Relaxed surfaces of TmPt4 (Imma)

Miller indices refer to the conventional cell with roughly a = 4.3 Å, b = 5.7 Å, c = 14.0 Å. A slab's termination, or an adsorbate's site, needn't be the most stable one. Unless it was free, the lattice is the bulk crystal's, which may come from another functional.

A (121) slab with O2H added as an adsorbate (1 H, 2 O, 32 Pt and 8 Tm atoms), relaxed in r2SCAN with the first 20 atoms held:
43
Lattice="7.8125 0 0 -3.4585 9.2126 0 0 0 23.289" pbc="T T F"
Tm 6.529 1.702 6.61
Pt -1.198 4.61 6.604
Pt 0.791 8.962 6.699
Pt 0.993 6.261 6.809
Pt -1.947 7.093 6.908
Pt 3.364 8.054 6.949
Pt 1.163 3.449 6.988
Pt 1.307 0.541 7.093
Tm 3.724 5.131 7.157
Pt 3.451 2.147 7.354
Pt 5.474 3.173 8.705
Pt -0.143 7.795 8.841
Pt 5.579 0.398 9.005
Tm -0.076 4.982 9.049
Pt 0.093 2.068 9.175
Pt 2.314 6.681 9.304
Tm -3.067 8.281 9.364
Pt 2.582 3.775 9.476
Pt 2.532 0.972 9.639
Pt 4.675 5.444 9.826
Pt 4.502 2.085 10.957
Pt -1.155 6.537 11.138
Pt -1.188 3.714 11.293
Tm 0.952 8.457 11.403
Pt 6.86 0.816 11.486
Pt 1.286 5.434 11.606
Tm 1.459 2.489 11.736
Pt 3.593 7.103 11.787
Pt -2 8.861 12.045
Pt 3.702 4.348 12.109
Pt 5.786 5.367 13.368
Tm 5.452 2.387 13.615
Pt 0.109 6.953 13.665
Pt 0.22 4.041 13.787
Pt 2.344 8.715 13.793
Pt 3.308 0.395 13.888
Pt 0.369 1.264 13.997
Pt 2.574 2.881 14.174
Pt 4.894 7.733 14.158
Tm 2.686 5.799 14.38
O 4.21 6.503 15.81
H 2.848 7.817 16.338
O 2.887 6.849 16.435

A (121) slab with O2H added as an adsorbate (1 H, 2 O, 32 Pt and 8 Tm atoms), relaxed in r2SCAN with the first 20 atoms held:
43
Lattice="7.8125 0 0 -3.4585 9.2126 0 0 0 23.289" pbc="T T F"
Tm 6.529 1.702 6.61
Pt -1.198 4.61 6.604
Pt 0.791 8.962 6.699
Pt 0.993 6.261 6.809
Pt -1.947 7.093 6.908
Pt 3.364 8.054 6.949
Pt 1.163 3.449 6.988
Pt 1.307 0.541 7.093
Tm 3.724 5.131 7.157
Pt 3.451 2.147 7.354
Pt 5.474 3.173 8.705
Pt -0.143 7.795 8.841
Pt 5.579 0.398 9.005
Tm -0.076 4.982 9.049
Pt 0.093 2.068 9.175
Pt 2.314 6.681 9.304
Tm -3.067 8.281 9.364
Pt 2.582 3.775 9.476
Pt 2.532 0.972 9.639
Pt 4.675 5.444 9.826
Pt 4.504 2.082 10.96
Pt -1.149 6.529 11.142
Pt -1.193 3.717 11.299
Tm 0.967 8.451 11.414
Pt 6.862 0.822 11.489
Pt 1.298 5.441 11.602
Tm 1.458 2.5 11.728
Pt 3.615 7.103 11.792
Pt -1.989 8.87 11.996
Pt 3.709 4.348 12.108
Pt 5.776 5.364 13.391
Tm 5.463 2.38 13.625
Pt 0.108 6.945 13.675
Pt 0.236 4.057 13.782
Pt 2.365 8.686 13.801
Pt 3.31 0.384 13.89
Pt 0.378 1.274 13.983
Pt -2.824 7.778 14.148
Pt 2.589 2.877 14.15
Tm 2.721 5.825 14.393
O 4.519 7.069 16.225
O 3.416 6.116 16.356
H 4.142 7.842 16.672

A (105) slab (32 Pt and 8 Tm atoms), relaxed in r2SCAN:
40
Lattice="5.6776 0 0 -2.8388 12.6638 0 0 0 22.423" pbc="T T F"
Pt -0.031 10.59 7.575
Pt 2.87 10.59 7.575
Pt 0.047 0.612 7.733
Pt 2.791 0.612 7.733
Tm 4.258 3.025 7.69
Pt 1.419 3.109 7.822
Pt 0.034 5.476 7.839
Pt 2.805 5.476 7.839
Tm 1.419 8.144 7.757
Pt -1.419 8.239 7.892
Tm 1.419 12.174 9.883
Pt -0.063 7.114 9.976
Pt 2.902 7.114 9.976
Pt -1.419 12.243 10.043
Pt -0.005 2.047 10.061
Pt 2.844 2.047 10.061
Pt -0.086 9.784 10.059
Pt 2.925 9.784 10.059
Pt 4.258 4.606 10.204
Tm 1.419 4.657 10.212
Tm 1.419 8.6 12.211
Pt -1.419 8.651 12.219
Pt 4.258 1.014 12.38
Pt -0.086 3.473 12.364
Pt 2.925 3.473 12.364
Pt -0.063 6.142 12.447
Pt 2.902 6.142 12.447
Pt -0.005 11.21 12.362
Pt 2.844 11.21 12.362
Tm 1.419 1.083 12.54
Pt 4.258 5.018 14.531
Pt 0.034 7.781 14.584
Pt 2.805 7.781 14.584
Pt 1.419 10.148 14.601
Tm 1.419 5.112 14.666
Tm -1.419 10.231 14.733
Pt 0.047 12.645 14.69
Pt 2.791 12.645 14.69
Pt -0.031 2.667 14.848
Pt 2.87 2.667 14.848

A (105) slab with O added as an adsorbate (1 O, 64 Pt and 16 Tm atoms), relaxed in r2SCAN with the first 40 atoms held:
81
Lattice="11.3552 0 0 -2.8388 12.6638 0 0 0 22.423" pbc="T T F"
Pt -0.031 10.59 6.325
Pt 2.87 10.59 6.325
Pt 5.647 10.59 6.325
Pt 8.547 10.59 6.325
Tm 4.258 3.025 6.44
Tm 9.936 3.025 6.44
Pt 0.047 0.612 6.483
Pt 2.791 0.612 6.483
Pt 5.725 0.612 6.483
Pt 8.469 0.612 6.483
Tm 1.419 8.144 6.507
Tm 7.097 8.144 6.507
Pt 1.419 3.109 6.572
Pt 7.097 3.109 6.572
Pt 0.034 5.476 6.589
Pt 2.805 5.476 6.589
Pt 5.712 5.476 6.589
Pt 8.482 5.476 6.589
Pt -1.419 8.239 6.642
Pt 4.258 8.239 6.642
Tm 1.419 12.174 8.633
Tm 7.097 12.174 8.633
Pt -0.063 7.114 8.726
Pt 2.902 7.114 8.726
Pt 5.614 7.114 8.726
Pt 8.58 7.114 8.726
Pt -0.005 2.047 8.811
Pt 2.844 2.047 8.811
Pt 5.673 2.047 8.811
Pt 8.521 2.047 8.811
Pt -0.086 9.784 8.809
Pt 2.925 9.784 8.809
Pt 5.591 9.784 8.809
Pt 8.603 9.784 8.809
Pt -1.419 12.243 8.793
Pt 4.258 12.243 8.793
Pt 4.258 4.606 8.954
Pt 9.936 4.606 8.954
Tm 1.419 4.657 8.962
Tm 7.097 4.657 8.962
Tm 1.422 8.595 10.954
Pt 4.26 8.645 10.959
Tm 7.098 8.593 10.952
Pt -1.417 8.657 10.967
Pt -0.075 3.472 11.117
Pt 2.919 3.47 11.115
Pt 5.579 3.471 11.119
Pt 8.621 3.472 11.118
Pt -0.009 11.204 11.124
Pt 2.848 11.204 11.114
Pt 5.671 11.203 11.115
Pt 8.529 11.206 11.123
Pt 4.242 1.009 11.189
Pt 9.955 1.01 11.191
Pt -0.061 6.144 11.188
Pt 2.901 6.139 11.185
Pt 5.614 6.14 11.183
Pt 8.586 6.143 11.183
Tm 1.42 1.086 11.264
Tm 7.098 1.097 11.259
Pt 4.266 5.066 13.289
Pt 9.931 5.073 13.296
Pt 0.036 7.768 13.336
Pt 2.811 7.767 13.333
Pt 5.707 7.762 13.334
Pt 8.478 7.764 13.333
Pt 1.439 10.127 13.332
Pt 7.079 10.123 13.331
Pt 3.016 0.038 13.434
Pt 5.702 0 13.427
Pt 11.178 0.039 13.435
Tm 1.421 5.139 13.416
Tm 7.099 5.124 13.41
Pt 5.652 12.66 13.429
Tm 4.258 10.209 13.499
Pt -0.052 2.726 13.609
Pt 2.891 2.723 13.607
Pt 5.659 2.697 13.61
Pt 8.54 2.697 13.608
Tm -1.422 10.218 13.575
O -1.419 12.099 14.57

A (105) slab with O added as an adsorbate (1 O, 64 Pt and 16 Tm atoms), relaxed in r2SCAN with the first 40 atoms held:
81
Lattice="11.3552 0 0 -2.8388 12.6638 0 0 0 22.423" pbc="T T F"
Pt -0.031 10.59 6.325
Pt 2.87 10.59 6.325
Pt 5.647 10.59 6.325
Pt 8.547 10.59 6.325
Tm 4.258 3.025 6.44
Tm 9.936 3.025 6.44
Pt 0.047 0.612 6.483
Pt 2.791 0.612 6.483
Pt 5.725 0.612 6.483
Pt 8.469 0.612 6.483
Tm 1.419 8.144 6.507
Tm 7.097 8.144 6.507
Pt 1.419 3.109 6.572
Pt 7.097 3.109 6.572
Pt 0.034 5.476 6.589
Pt 2.805 5.476 6.589
Pt 5.712 5.476 6.589
Pt 8.482 5.476 6.589
Pt -1.419 8.239 6.642
Pt 4.258 8.239 6.642
Tm 1.419 12.174 8.633
Tm 7.097 12.174 8.633
Pt -0.063 7.114 8.726
Pt 2.902 7.114 8.726
Pt 5.614 7.114 8.726
Pt 8.58 7.114 8.726
Pt -0.005 2.047 8.811
Pt 2.844 2.047 8.811
Pt 5.673 2.047 8.811
Pt 8.521 2.047 8.811
Pt -0.086 9.784 8.809
Pt 2.925 9.784 8.809
Pt 5.591 9.784 8.809
Pt 8.603 9.784 8.809
Pt -1.419 12.243 8.793
Pt 4.258 12.243 8.793
Pt 4.258 4.606 8.954
Pt 9.936 4.606 8.954
Tm 1.419 4.657 8.962
Tm 7.097 4.657 8.962
Tm 1.416 8.599 10.941
Tm 7.098 8.576 10.926
Pt -1.425 8.66 10.969
Pt 4.287 8.699 11.044
Pt 4.257 1.019 11.121
Pt 9.933 1.013 11.124
Pt -0.093 3.477 11.114
Pt 2.969 3.502 11.129
Pt 5.62 3.467 11.116
Pt 8.602 3.454 11.118
Pt -0.015 11.215 11.111
Pt 2.829 11.202 11.115
Pt 5.66 11.221 11.103
Pt 8.52 11.217 11.105
Pt -0.089 6.147 11.183
Pt 2.911 6.145 11.177
Pt 5.611 6.134 11.188
Pt 8.55 6.126 11.2
Tm 1.421 1.104 11.287
Tm 7.088 1.076 11.296
Pt 4.181 4.998 13.33
Pt 9.93 5.012 13.272
Pt -0.007 7.79 13.321
Pt 2.741 7.807 13.304
Pt 8.492 7.813 13.304
Pt 1.382 10.159 13.346
Pt 7.043 10.151 13.276
Tm 1.384 5.113 13.386
Pt 5.668 7.824 13.4
Pt 0.012 12.634 13.448
Pt 2.742 12.635 13.436
Pt 5.711 12.639 13.436
Pt 8.455 12.642 13.43
Tm 7.092 5.038 13.468
Tm -1.449 10.244 13.492
Tm 4.209 10.262 13.531
Pt 2.805 2.623 13.573
Pt 5.577 2.609 13.588
Pt 8.581 2.63 13.609
Pt -0.039 2.662 13.605
O 5.534 6.086 14.472

A (105) slab with O2H added as an adsorbate (1 H, 2 O, 64 Pt and 16 Tm atoms), relaxed in r2SCAN with the first 40 atoms held:
83
Lattice="11.3552 0 0 -2.8388 12.6638 0 0 0 22.423" pbc="T T F"
Pt -0.031 10.59 6.325
Pt 2.87 10.59 6.325
Pt 5.647 10.59 6.325
Pt 8.547 10.59 6.325
Tm 4.258 3.025 6.44
Tm 9.936 3.025 6.44
Pt 0.047 0.612 6.483
Pt 2.791 0.612 6.483
Pt 5.725 0.612 6.483
Pt 8.469 0.612 6.483
Tm 1.419 8.144 6.507
Tm 7.097 8.144 6.507
Pt 1.419 3.109 6.572
Pt 7.097 3.109 6.572
Pt 0.034 5.476 6.589
Pt 2.805 5.476 6.589
Pt 5.712 5.476 6.589
Pt 8.482 5.476 6.589
Pt -1.419 8.239 6.642
Pt 4.258 8.239 6.642
Tm 1.419 12.174 8.633
Tm 7.097 12.174 8.633
Pt -0.063 7.114 8.726
Pt 2.902 7.114 8.726
Pt 5.614 7.114 8.726
Pt 8.58 7.114 8.726
Pt -0.005 2.047 8.811
Pt 2.844 2.047 8.811
Pt 5.673 2.047 8.811
Pt 8.521 2.047 8.811
Pt -0.086 9.784 8.809
Pt 2.925 9.784 8.809
Pt 5.591 9.784 8.809
Pt 8.603 9.784 8.809
Pt -1.419 12.243 8.793
Pt 4.258 12.243 8.793
Pt 4.258 4.606 8.954
Pt 9.936 4.606 8.954
Tm 1.419 4.657 8.962
Tm 7.097 4.657 8.962
Tm 7.096 8.593 10.937
Tm 1.422 8.6 10.958
Pt -1.416 8.66 10.975
Pt 4.265 8.658 10.966
Pt 4.265 1.014 11.123
Pt 9.951 1.013 11.124
Pt -0.069 3.498 11.122
Pt 2.929 3.471 11.116
Pt 5.594 3.465 11.117
Pt 8.617 3.467 11.114
Pt -0.011 11.199 11.121
Pt 2.856 11.212 11.105
Pt 5.694 11.211 11.108
Pt 8.543 11.197 11.123
Pt 2.896 6.14 11.188
Pt 5.605 6.136 11.188
Pt 8.579 6.14 11.178
Pt -0.066 6.197 11.229
Tm 1.423 1.089 11.285
Tm 7.111 1.087 11.288
Pt 4.248 5.021 13.278
Pt 9.913 4.997 13.269
Pt 8.444 7.739 13.307
Pt 2.851 7.782 13.306
Pt 5.712 7.777 13.326
Pt 7.127 10.137 13.328
Pt 1.529 10.19 13.292
Pt 5.656 0.014 13.437
Tm 1.416 5.08 13.404
Tm 7.086 5.089 13.397
Pt -0.037 7.656 13.393
Pt 0.059 12.648 13.421
Pt 8.497 12.632 13.437
Pt 5.764 12.65 13.434
Tm 4.308 10.247 13.482
Pt -0.036 2.646 13.595
Pt 2.869 2.662 13.608
Pt 5.625 2.668 13.607
Pt 8.549 2.654 13.601
Tm -1.384 10.217 13.682
O -0.082 8.972 15.075
H 9.483 8.311 15.611
O -1.432 9.174 15.745

A (105) slab with O2H added as an adsorbate (1 H, 2 O, 64 Pt and 16 Tm atoms), relaxed in r2SCAN with the first 40 atoms held:
83
Lattice="11.3552 0 0 -2.8388 12.6638 0 0 0 22.423" pbc="T T F"
Pt -0.031 10.59 6.325
Pt 2.87 10.59 6.325
Pt 5.647 10.59 6.325
Pt 8.547 10.59 6.325
Tm 4.258 3.025 6.44
Tm 9.936 3.025 6.44
Pt 0.047 0.612 6.483
Pt 2.791 0.612 6.483
Pt 5.725 0.612 6.483
Pt 8.469 0.612 6.483
Tm 1.419 8.144 6.507
Tm 7.097 8.144 6.507
Pt 1.419 3.109 6.572
Pt 7.097 3.109 6.572
Pt 0.034 5.476 6.589
Pt 2.805 5.476 6.589
Pt 5.712 5.476 6.589
Pt 8.482 5.476 6.589
Pt -1.419 8.239 6.642
Pt 4.258 8.239 6.642
Tm 1.419 12.174 8.633
Tm 7.097 12.174 8.633
Pt -0.063 7.114 8.726
Pt 2.902 7.114 8.726
Pt 5.614 7.114 8.726
Pt 8.58 7.114 8.726
Pt -0.005 2.047 8.811
Pt 2.844 2.047 8.811
Pt 5.673 2.047 8.811
Pt 8.521 2.047 8.811
Pt -0.086 9.784 8.809
Pt 2.925 9.784 8.809
Pt 5.591 9.784 8.809
Pt 8.603 9.784 8.809
Pt -1.419 12.243 8.793
Pt 4.258 12.243 8.793
Pt 4.258 4.606 8.954
Pt 9.936 4.606 8.954
Tm 1.419 4.657 8.962
Tm 7.097 4.657 8.962
Tm 1.42 8.605 10.937
Tm 7.1 8.601 10.935
Pt -1.417 8.683 10.992
Pt 4.26 8.664 10.97
Pt 4.26 1.019 11.121
Pt 9.938 1.018 11.12
Pt -0.086 3.481 11.116
Pt 2.932 3.481 11.116
Pt 5.596 3.478 11.115
Pt 8.606 3.477 11.115
Pt -0.024 11.206 11.122
Pt 2.844 11.224 11.107
Pt 5.677 11.221 11.107
Pt 8.549 11.205 11.127
Pt 5.613 6.148 11.196
Pt 8.585 6.148 11.192
Pt -0.063 6.153 11.197
Pt 2.9 6.151 11.197
Tm 1.42 1.101 11.265
Tm 7.098 1.092 11.293
Pt 4.257 5.043 13.284
Pt 9.932 5.029 13.277
Pt 0.019 7.831 13.306
Pt 2.8 7.811 13.317
Pt 5.713 7.81 13.315
Pt 8.497 7.819 13.301
Pt 1.407 10.176 13.304
Pt 7.116 10.172 13.302
Pt 2.859 0.003 13.403
Pt 5.609 0.009 13.431
Pt 8.583 0.002 13.431
Tm 1.414 5.121 13.41
Tm 7.1 5.136 13.412
Pt 8.499 12.657 13.409
Tm 4.257 10.263 13.483
Pt -0.044 2.677 13.601
Pt 2.88 2.686 13.602
Pt 5.644 2.692 13.606
Pt 8.544 2.683 13.604
Tm -1.428 10.244 14.083
O -2.037 10.187 16.071
O -0.692 10.793 16.171
H -0.896 11.695 16.458

A (121) slab with O added as an adsorbate (1 O, 32 Pt and 8 Tm atoms), relaxed in RPBE with the first 21 atoms held:
41
Lattice="7.9041 0 0 -3.4483 9.3657 0 0 0 23.4321" pbc="T T F"
Tm 6.616 1.734 6.627
Pt -1.184 4.686 6.592
Pt 0.841 9.108 6.706
Pt 1.028 6.371 6.818
Pt -1.914 7.217 6.905
Pt 1.204 3.511 7.01
Pt 3.452 8.198 6.961
Pt 1.341 0.548 7.116
Tm 3.807 5.233 7.195
Pt 3.514 2.185 7.373
Pt 5.553 3.244 8.743
Pt -0.107 7.935 8.884
Pt 5.627 0.425 9.045
Tm -0.067 5.08 9.095
Pt 0.1 2.106 9.222
Pt 2.373 6.8 9.361
Tm -3.061 8.425 9.42
Pt 2.638 3.843 9.53
Pt 2.568 0.999 9.695
Pt 4.752 5.537 9.904
Pt 4.568 2.126 11.028
Pt -1.127 6.638 11.238
Pt -1.182 3.749 11.395
Pt 6.911 0.84 11.517
Tm 0.987 8.597 11.538
Pt 1.306 5.437 11.709
Pt 3.606 7.188 11.874
Tm 1.585 2.513 11.989
Pt 3.793 4.41 12.09
Pt -2.022 9.049 12.053
Pt 5.805 5.453 13.494
Pt 0.199 6.831 13.834
Tm 5.053 2.52 14.016
Pt 0.054 3.947 13.951
Pt 2.309 8.632 14.041
Pt 3.206 0.103 14.094
Pt -0.03 1.14 14.079
Pt 4.885 7.829 14.211
Tm 2.874 5.364 14.48
Pt 2.091 2.46 14.802
O 3.767 3.614 15.367
